Relaxed structures from a DFT study of these cases:
- 1,2-ethanedithiol adsorbed on bare W(110)
- the reaction ethanedithiol → C2H5S2* + H* (ethanedithiol = 1,2-ethanedithiol) on bare W(110)
- the reaction ethanedithiol → S* + C2H4* + S* + H* + H* (in which further bonds part too; ethanedithiol = 1,2-ethanedithiol) on bare W(110)
- the reaction ethanedithiol → C2H5S2* + H* (by S-H scission; ethanedithiol = 1,2-ethanedithiol) on bare W(110)

They can include metastable forms and reference structures, such as a clean host or a free molecule. Learned potentials proposed many of the starting structures, and made any amorphous part.

A slab (C2H6S2W64), relaxed in r2SCAN+rVV10 with the first 32 atoms held:
74
Lattice="10.9511 0 0 -3.6504 10.3248 0 0 0 25" pbc="T T F"
W 0.913 1.291 6
W 3.65 1.291 6
W 6.388 1.291 6
W 9.126 1.291 6
W 0 3.872 6
W 2.738 3.872 6
W 5.476 3.872 6
W 8.213 3.872 6
W -0.913 6.453 6
W 1.825 6.453 6
W 4.563 6.453 6
W 7.301 6.453 6
W -1.825 9.034 6
W 0.913 9.034 6
W 3.65 9.034 6
W 6.388 9.034 6
W 0 0 8.235
W 2.738 0 8.235
W 5.476 0 8.235
W 8.213 0 8.235
W -0.913 2.581 8.235
W 1.825 2.581 8.235
W 4.563 2.581 8.235
W 7.301 2.581 8.235
W -1.825 5.162 8.235
W 0.913 5.162 8.235
W 3.65 5.162 8.235
W 6.388 5.162 8.235
W -2.738 7.744 8.235
W 0 7.744 8.235
W 2.738 7.744 8.235
W 5.476 7.744 8.235
W 0.916 1.283 10.473
W 3.652 1.288 10.474
W 6.384 1.294 10.479
W 9.129 1.293 10.484
W -0.01 3.87 10.473
W 2.74 3.862 10.469
W 5.464 3.879 10.485
W 8.203 3.873 10.478
W -0.913 6.448 10.479
W 7.308 6.444 10.481
W 1.849 6.457 10.468
W 4.558 6.455 10.49
W -1.828 9.032 10.47
W 0.916 9.033 10.479
W 6.39 9.03 10.482
W 3.654 9.053 10.47
W 5.472 0 12.647
W 8.208 0.006 12.64
W 1.833 2.543 12.632
W 4.565 2.578 12.647
W 7.297 2.586 12.642
W 10.03 2.554 12.616
W 0.932 5.101 12.624
W -0.013 7.769 12.61
W 5.501 7.757 12.625
W -0.917 10.322 12.646
W 3.669 5.131 12.731
W 6.399 5.179 12.651
W 9.104 5.194 12.728
W -2.731 7.757 12.651
W 2.709 7.77 12.686
W -3.647 10.32 12.651
S -0.297 5.181 14.662
S 3.053 6.464 14.69
H 0.213 7.415 15.339
H -0.148 4.138 15.536
H 4.06 6.772 15.56
C 0.377 6.444 15.825
C 1.837 6.186 16.114
H 2.014 5.161 16.449
H -0.206 6.411 16.75
H 2.186 6.883 16.879

A slab (C2H6S2W64), relaxed in r2SCAN+rVV10 with the first 32 atoms held:
74
Lattice="10.9511 0 0 -3.6504 10.3248 0 0 0 25" pbc="T T F"
W 0.913 1.291 6
W 3.65 1.291 6
W 6.388 1.291 6
W 9.126 1.291 6
W 0 3.872 6
W 2.738 3.872 6
W 5.476 3.872 6
W 8.213 3.872 6
W -0.913 6.453 6
W 1.825 6.453 6
W 4.563 6.453 6
W 7.301 6.453 6
W -1.825 9.034 6
W 0.913 9.034 6
W 3.65 9.034 6
W 6.388 9.034 6
W 0 0 8.235
W 2.738 0 8.235
W 5.476 0 8.235
W 8.213 0 8.235
W -0.913 2.581 8.235
W 1.825 2.581 8.235
W 4.563 2.581 8.235
W 7.301 2.581 8.235
W -1.825 5.162 8.235
W 0.913 5.162 8.235
W 3.65 5.162 8.235
W 6.388 5.162 8.235
W -2.738 7.744 8.235
W 0 7.744 8.235
W 2.738 7.744 8.235
W 5.476 7.744 8.235
W 0.907 1.296 10.484
W 3.647 1.289 10.473
W 6.392 1.279 10.477
W 9.125 1.291 10.487
W 0.006 3.883 10.474
W 2.737 3.872 10.475
W 5.466 3.867 10.461
W 8.214 3.876 10.491
W 4.574 6.439 10.48
W 7.305 6.442 10.481
W -0.895 6.461 10.464
W 1.832 6.454 10.477
W -1.829 9.035 10.475
W 0.914 9.039 10.482
W 3.652 9.025 10.475
W 6.377 9.037 10.481
W 1.814 2.571 12.639
W 4.559 2.575 12.623
W 7.259 2.58 12.615
W 0.926 5.154 12.64
W 3.665 5.17 12.633
W 0.016 7.738 12.633
W -2.71 7.761 12.61
W 2.737 7.752 12.638
W -0.917 10.317 12.648
W 1.809 10.32 12.635
W -0.888 2.581 12.7
W -1.777 5.164 12.685
W 6.373 5.177 12.721
W 5.492 7.757 12.664
W -3.604 10.302 12.658
W 4.545 10.311 12.719
H 5.842 9.355 13.751
S 8.624 1.704 14.503
S 7.808 5.196 14.676
H 6.529 2.556 15.457
H 7.841 6.28 15.504
C 7.566 2.591 15.8
C 8.037 3.987 16.085
H 9.103 4.026 16.316
H 7.669 1.975 16.696
H 7.465 4.412 16.913

A slab (C2H6S2W64), relaxed in r2SCAN+rVV10 with the first 32 atoms held:
74
Lattice="10.9511 0 0 -3.6504 10.3248 0 0 0 25" pbc="T T F"
W 0.913 1.291 6
W 3.65 1.291 6
W 6.388 1.291 6
W 9.126 1.291 6
W 0 3.872 6
W 2.738 3.872 6
W 5.476 3.872 6
W 8.213 3.872 6
W -0.913 6.453 6
W 1.825 6.453 6
W 4.563 6.453 6
W 7.301 6.453 6
W -1.825 9.034 6
W 0.913 9.034 6
W 3.65 9.034 6
W 6.388 9.034 6
W 0 0 8.235
W 2.738 0 8.235
W 5.476 0 8.235
W 8.213 0 8.235
W -0.913 2.581 8.235
W 1.825 2.581 8.235
W 4.563 2.581 8.235
W 7.301 2.581 8.235
W -1.825 5.162 8.235
W 0.913 5.162 8.235
W 3.65 5.162 8.235
W 6.388 5.162 8.235
W -2.738 7.744 8.235
W 0 7.744 8.235
W 2.738 7.744 8.235
W 5.476 7.744 8.235
W 0.91 1.293 10.477
W 3.648 1.274 10.463
W 6.379 1.287 10.474
W 9.113 1.299 10.487
W -0.001 3.873 10.47
W 2.747 3.871 10.484
W 5.477 3.869 10.491
W 8.214 3.872 10.466
W 1.835 6.448 10.487
W -0.91 6.452 10.478
W 4.564 6.466 10.467
W 7.302 6.457 10.473
W -1.827 9.031 10.485
W 0.915 9.03 10.476
W 3.652 9.034 10.473
W 6.389 9.04 10.479
W 10.95 0.001 12.649
W -0.899 2.591 12.64
W 1.795 2.567 12.61
W -1.809 5.176 12.623
W 0.902 5.156 12.647
W 6.414 5.193 12.605
W -2.737 7.749 12.648
W 2.735 7.739 12.648
W 5.471 7.756 12.636
W -0.913 10.312 12.635
W 1.824 10.313 12.633
W 4.561 10.321 12.639
W 4.577 2.537 12.677
W 7.311 2.587 12.739
W 3.63 5.185 12.713
W 0 7.74 12.652
S 4.02 3.796 14.66
S 7.451 2.78 15.212
H 6.772 5.065 15.188
H 2.955 3.441 15.436
H 6.63 1.866 15.783
C 6.566 4.248 15.897
C 5.094 4.073 16.159
H 4.695 4.977 16.626
H 4.897 3.217 16.809
H 7.065 4.513 16.832

A slab (C2H6S2W64), relaxed in r2SCAN+rVV10 with the first 32 atoms held:
74
Lattice="10.9511 0 0 -3.6504 10.3248 0 0 0 25" pbc="T T F"
W 0.913 1.291 6
W 3.65 1.291 6
W 6.388 1.291 6
W 9.126 1.291 6
W 0 3.872 6
W 2.738 3.872 6
W 5.476 3.872 6
W 8.213 3.872 6
W -0.913 6.453 6
W 1.825 6.453 6
W 4.563 6.453 6
W 7.301 6.453 6
W -1.825 9.034 6
W 0.913 9.034 6
W 3.65 9.034 6
W 6.388 9.034 6
W 0 0 8.235
W 2.738 0 8.235
W 5.476 0 8.235
W 8.213 0 8.235
W -0.913 2.581 8.235
W 1.825 2.581 8.235
W 4.563 2.581 8.235
W 7.301 2.581 8.235
W -1.825 5.162 8.235
W 0.913 5.162 8.235
W 3.65 5.162 8.235
W 6.388 5.162 8.235
W -2.738 7.744 8.235
W 0 7.744 8.235
W 2.738 7.744 8.235
W 5.476 7.744 8.235
W 0.915 1.295 10.486
W 3.649 1.29 10.475
W 6.385 1.291 10.465
W 9.121 1.291 10.481
W -0.011 3.869 10.478
W 2.731 3.875 10.487
W 5.476 3.876 10.47
W 8.212 3.873 10.473
W -0.908 6.447 10.478
W 1.822 6.44 10.479
W 4.574 6.467 10.477
W 7.298 6.458 10.485
W -1.822 9.032 10.474
W 0.915 9.024 10.469
W 3.66 9.03 10.481
W 6.404 9.04 10.478
W 5.494 0.007 12.63
W 8.229 0.023 12.616
W 10.945 0 12.643
W 4.593 2.545 12.647
W 7.29 2.578 12.644
W 10.024 2.581 12.638
W 6.378 5.135 12.637
W -1.819 5.159 12.642
W -2.729 7.747 12.642
W 0.018 7.757 12.642
W 1.793 2.556 12.651
W 3.662 5.115 12.661
W 0.883 5.176 12.712
W 5.521 7.716 12.714
W 2.712 7.796 12.668
W -0.898 10.308 12.66
H 3.09 1.653 13.732
S 2.323 4.649 14.636
S 4.055 7.778 14.674
H 3.958 8.877 15.474
H 1.643 6.688 15.806
H 4.585 5.791 15.931
C 2.418 5.941 15.99
C 3.801 6.541 16.045
H 2.199 5.404 16.915
H 3.964 7.108 16.965

A slab (C2H6S2W64), relaxed in r2SCAN+rVV10 with the first 32 atoms held:
74
Lattice="10.9511 0 0 -3.6504 10.3248 0 0 0 25" pbc="T T F"
W 0.913 1.291 6
W 3.65 1.291 6
W 6.388 1.291 6
W 9.126 1.291 6
W 0 3.872 6
W 2.738 3.872 6
W 5.476 3.872 6
W 8.213 3.872 6
W -0.913 6.453 6
W 1.825 6.453 6
W 4.563 6.453 6
W 7.301 6.453 6
W -1.825 9.034 6
W 0.913 9.034 6
W 3.65 9.034 6
W 6.388 9.034 6
W 0 0 8.235
W 2.738 0 8.235
W 5.476 0 8.235
W 8.213 0 8.235
W -0.913 2.581 8.235
W 1.825 2.581 8.235
W 4.563 2.581 8.235
W 7.301 2.581 8.235
W -1.825 5.162 8.235
W 0.913 5.162 8.235
W 3.65 5.162 8.235
W 6.388 5.162 8.235
W -2.738 7.744 8.235
W 0 7.744 8.235
W 2.738 7.744 8.235
W 5.476 7.744 8.235
W 0.911 1.298 10.474
W 3.648 1.292 10.475
W 6.374 1.285 10.476
W 9.122 1.294 10.483
W 0.006 3.886 10.482
W 2.733 3.877 10.481
W 5.48 3.866 10.481
W 8.208 3.858 10.482
W -0.909 6.449 10.483
W 7.302 6.446 10.473
W 1.84 6.459 10.476
W 4.566 6.451 10.475
W -1.829 9.036 10.468
W 0.908 9.034 10.482
W 3.655 9.034 10.482
W 6.392 9.032 10.468
W 2.729 0.007 12.647
W 5.467 -0.001 12.644
W 1.825 2.563 12.649
W 4.561 2.582 12.646
W 3.653 5.161 12.646
W 6.39 5.18 12.649
W 2.746 7.744 12.644
W 5.484 7.737 12.646
W -2.744 7.771 12.641
W 0.011 7.779 12.611
W 4.552 10.289 12.611
W 7.307 10.297 12.641
W -0.882 2.522 12.67
W 7.257 2.597 12.709
W 0.958 5.146 12.709
W 9.096 5.222 12.671
S 8.693 2.402 14.657
S -0.479 5.342 14.658
H 8.76 1.271 15.416
H -0.544 6.475 15.415
H 0.099 3.404 15.979
H 8.112 4.343 15.972
C 8.885 3.583 16.094
C -0.674 4.163 16.096
H 8.688 2.993 16.991
H -0.482 4.756 16.992

A slab (C2H6S2W64), relaxed in r2SCAN+rVV10 with the first 32 atoms held:
74
Lattice="10.9511 0 0 -3.6504 10.3248 0 0 0 25" pbc="T T F"
W 0.913 1.291 6
W 3.65 1.291 6
W 6.388 1.291 6
W 9.126 1.291 6
W 0 3.872 6
W 2.738 3.872 6
W 5.476 3.872 6
W 8.213 3.872 6
W -0.913 6.453 6
W 1.825 6.453 6
W 4.563 6.453 6
W 7.301 6.453 6
W -1.825 9.034 6
W 0.913 9.034 6
W 3.65 9.034 6
W 6.388 9.034 6
W 0 0 8.235
W 2.738 0 8.235
W 5.476 0 8.235
W 8.213 0 8.235
W -0.913 2.581 8.235
W 1.825 2.581 8.235
W 4.563 2.581 8.235
W 7.301 2.581 8.235
W -1.825 5.162 8.235
W 0.913 5.162 8.235
W 3.65 5.162 8.235
W 6.388 5.162 8.235
W -2.738 7.744 8.235
W 0 7.744 8.235
W 2.738 7.744 8.235
W 5.476 7.744 8.235
W 0.92 1.285 10.466
W 3.648 1.291 10.466
W 6.383 1.288 10.485
W 9.136 1.29 10.472
W -0.005 3.876 10.482
W 2.736 3.88 10.47
W 5.472 3.873 10.472
W 8.199 3.865 10.473
W -0.918 6.44 10.484
W 7.305 6.448 10.481
W 1.833 6.47 10.488
W 4.558 6.461 10.482
W -1.821 9.025 10.473
W 0.917 9.03 10.49
W 3.662 9.037 10.485
W 6.392 9.033 10.475
W 2.744 0.025 12.636
W 5.482 0.064 12.623
W 10.023 2.531 12.601
W 1.834 2.552 12.632
W 4.559 2.595 12.638
W 7.291 2.594 12.639
W 3.642 5.154 12.644
W 6.386 5.16 12.646
W 5.484 7.722 12.643
W -2.727 7.751 12.641
W -3.636 10.308 12.642
W 8.249 0.004 12.655
W 0.94 5.094 12.663
W 9.081 5.174 12.706
W -0.012 7.791 12.689
W 2.75 7.705 12.75
H 3.205 9.553 13.679
S -0.433 4.98 14.651
S 1.274 8.089 14.74
H -0.36 3.842 15.398
H 1.935 6.003 15.824
C 1.165 6.751 16.026
H -1.002 6.902 15.992
C -0.216 6.151 16.077
H -0.374 5.545 16.971
H 1.394 7.258 16.966

A slab (C2H6S2W64), relaxed in r2SCAN+rVV10 with the first 32 atoms held:
74
Lattice="10.9511 0 0 -3.6504 10.3248 0 0 0 25" pbc="T T F"
W 0.913 1.291 6
W 3.65 1.291 6
W 6.388 1.291 6
W 9.126 1.291 6
W 0 3.872 6
W 2.738 3.872 6
W 5.476 3.872 6
W 8.213 3.872 6
W -0.913 6.453 6
W 1.825 6.453 6
W 4.563 6.453 6
W 7.301 6.453 6
W -1.825 9.034 6
W 0.913 9.034 6
W 3.65 9.034 6
W 6.388 9.034 6
W 0 0 8.235
W 2.738 0 8.235
W 5.476 0 8.235
W 8.213 0 8.235
W -0.913 2.581 8.235
W 1.825 2.581 8.235
W 4.563 2.581 8.235
W 7.301 2.581 8.235
W -1.825 5.162 8.235
W 0.913 5.162 8.235
W 3.65 5.162 8.235
W 6.388 5.162 8.235
W -2.738 7.744 8.235
W 0 7.744 8.235
W 2.738 7.744 8.235
W 5.476 7.744 8.235
W 0.914 1.291 10.485
W 3.651 1.288 10.474
W 6.382 1.292 10.469
W 9.12 1.291 10.481
W -0.009 3.868 10.479
W 2.734 3.871 10.48
W 5.477 3.875 10.47
W 8.213 3.873 10.472
W -0.907 6.446 10.479
W 1.822 6.439 10.477
W 4.577 6.471 10.469
W 7.3 6.456 10.481
W -1.823 9.033 10.48
W 0.917 9.025 10.47
W 3.657 9.034 10.482
W 6.402 9.044 10.479
W 5.465 0.006 12.638
W 8.221 0.025 12.615
W 4.58 2.537 12.64
W 1.809 2.552 12.642
W 7.293 2.589 12.643
W 10.022 2.583 12.636
W 3.678 5.109 12.637
W 6.393 5.15 12.635
W -1.808 5.165 12.643
W 0.035 7.729 12.639
W 10.934 0.008 12.654
W 0.892 5.17 12.711
W -2.731 7.731 12.665
W 5.503 7.719 12.706
W 2.711 7.785 12.674
W -0.897 10.304 12.659
H -2.38 9.416 13.742
S 2.371 4.534 14.583
S 4.049 7.708 14.684
H 3.941 8.779 15.522
H 4.663 5.698 15.859
H 1.685 6.488 15.876
C 2.497 5.768 16
C 3.858 6.417 16.019
H 2.34 5.187 16.91
H 4.031 6.961 16.95

A slab (C2H6S2W64), relaxed in r2SCAN+rVV10 with the first 32 atoms held:
74
Lattice="10.9511 0 0 -3.6504 10.3248 0 0 0 25" pbc="T T F"
W 0.913 1.291 6
W 3.65 1.291 6
W 6.388 1.291 6
W 9.126 1.291 6
W 0 3.872 6
W 2.738 3.872 6
W 5.476 3.872 6
W 8.213 3.872 6
W -0.913 6.453 6
W 1.825 6.453 6
W 4.563 6.453 6
W 7.301 6.453 6
W -1.825 9.034 6
W 0.913 9.034 6
W 3.65 9.034 6
W 6.388 9.034 6
W 0 0 8.235
W 2.738 0 8.235
W 5.476 0 8.235
W 8.213 0 8.235
W -0.913 2.581 8.235
W 1.825 2.581 8.235
W 4.563 2.581 8.235
W 7.301 2.581 8.235
W -1.825 5.162 8.235
W 0.913 5.162 8.235
W 3.65 5.162 8.235
W 6.388 5.162 8.235
W -2.738 7.744 8.235
W 0 7.744 8.235
W 2.738 7.744 8.235
W 5.476 7.744 8.235
W 0.007 3.883 10.445
W 3.637 9.018 10.447
W 0.903 1.287 10.472
W 3.644 1.288 10.481
W 6.4 1.281 10.489
W 9.126 1.285 10.483
W 2.739 3.877 10.48
W 5.493 3.861 10.487
W 8.229 3.852 10.473
W 4.578 6.445 10.46
W 7.312 6.442 10.48
W -0.907 6.456 10.512
W 1.831 6.46 10.476
W -1.829 9.042 10.496
W 0.91 9.035 10.466
W 6.379 9.039 10.482
W 2.709 0.05 12.641
W 4.646 2.533 12.626
W -0.867 2.665 12.635
W 6.419 5.11 12.623
W 2.725 7.739 12.61
W 5.476 7.694 12.634
W 1.821 10.278 12.649
W -0.002 0.02 12.691
W 1.865 2.598 12.651
W 7.327 2.561 12.691
W 3.682 5.136 12.698
W -1.806 5.166 12.695
W 0.945 5.15 12.732
W 0.032 7.752 12.735
W 8.118 7.8 12.672
W 4.497 10.245 12.651
H 3.973 6.81 13.737
H 0.322 9.489 13.781
S 9.251 1.204 14.347
C 2.198 4.233 14.382
S -1.543 6.868 14.424
H 2.153 3.148 14.703
H 3.237 4.569 14.697
C 1.108 5.073 14.923
H 0.316 4.54 15.44
H 1.421 5.982 15.426

A slab (C2H6S2W64), relaxed in r2SCAN+rVV10 with the first 32 atoms held:
74
Lattice="10.9511 0 0 -3.6504 10.3248 0 0 0 25" pbc="T T F"
W 0.913 1.291 6
W 3.65 1.291 6
W 6.388 1.291 6
W 9.126 1.291 6
W 0 3.872 6
W 2.738 3.872 6
W 5.476 3.872 6
W 8.213 3.872 6
W -0.913 6.453 6
W 1.825 6.453 6
W 4.563 6.453 6
W 7.301 6.453 6
W -1.825 9.034 6
W 0.913 9.034 6
W 3.65 9.034 6
W 6.388 9.034 6
W 0 0 8.235
W 2.738 0 8.235
W 5.476 0 8.235
W 8.213 0 8.235
W -0.913 2.581 8.235
W 1.825 2.581 8.235
W 4.563 2.581 8.235
W 7.301 2.581 8.235
W -1.825 5.162 8.235
W 0.913 5.162 8.235
W 3.65 5.162 8.235
W 6.388 5.162 8.235
W -2.738 7.744 8.235
W 0 7.744 8.235
W 2.738 7.744 8.235
W 5.476 7.744 8.235
W 0.91 1.294 10.482
W 3.649 1.287 10.474
W 6.396 1.277 10.478
W 9.129 1.29 10.479
W 0.006 3.887 10.469
W 2.738 3.872 10.476
W 5.468 3.867 10.463
W 8.215 3.875 10.489
W 4.575 6.441 10.485
W 7.305 6.444 10.484
W -0.899 6.464 10.465
W 1.829 6.453 10.48
W -1.831 9.036 10.48
W 0.912 9.036 10.483
W 3.65 9.02 10.469
W 6.378 9.036 10.48
W 4.583 2.553 12.618
W 7.273 2.574 12.614
W 0.903 5.168 12.647
W 0.007 7.739 12.634
W 2.735 7.748 12.638
W -2.74 7.771 12.617
W 5.476 7.755 12.64
W -3.616 10.311 12.646
W 1.815 10.312 12.638
W 2.745 0.005 12.651
W -0.887 2.585 12.686
W 1.829 2.568 12.656
W -1.785 5.163 12.683
W 3.667 5.154 12.663
W 6.362 5.157 12.724
W 4.566 10.296 12.698
H 2.195 4.262 13.732
S 8.705 1.616 14.481
S 7.804 5.146 14.676
H 6.561 2.48 15.347
H 7.838 6.211 15.53
C 7.584 2.511 15.733
C 8.047 3.903 16.052
H 9.114 3.945 16.28
H 7.639 1.885 16.627
H 7.476 4.303 16.894
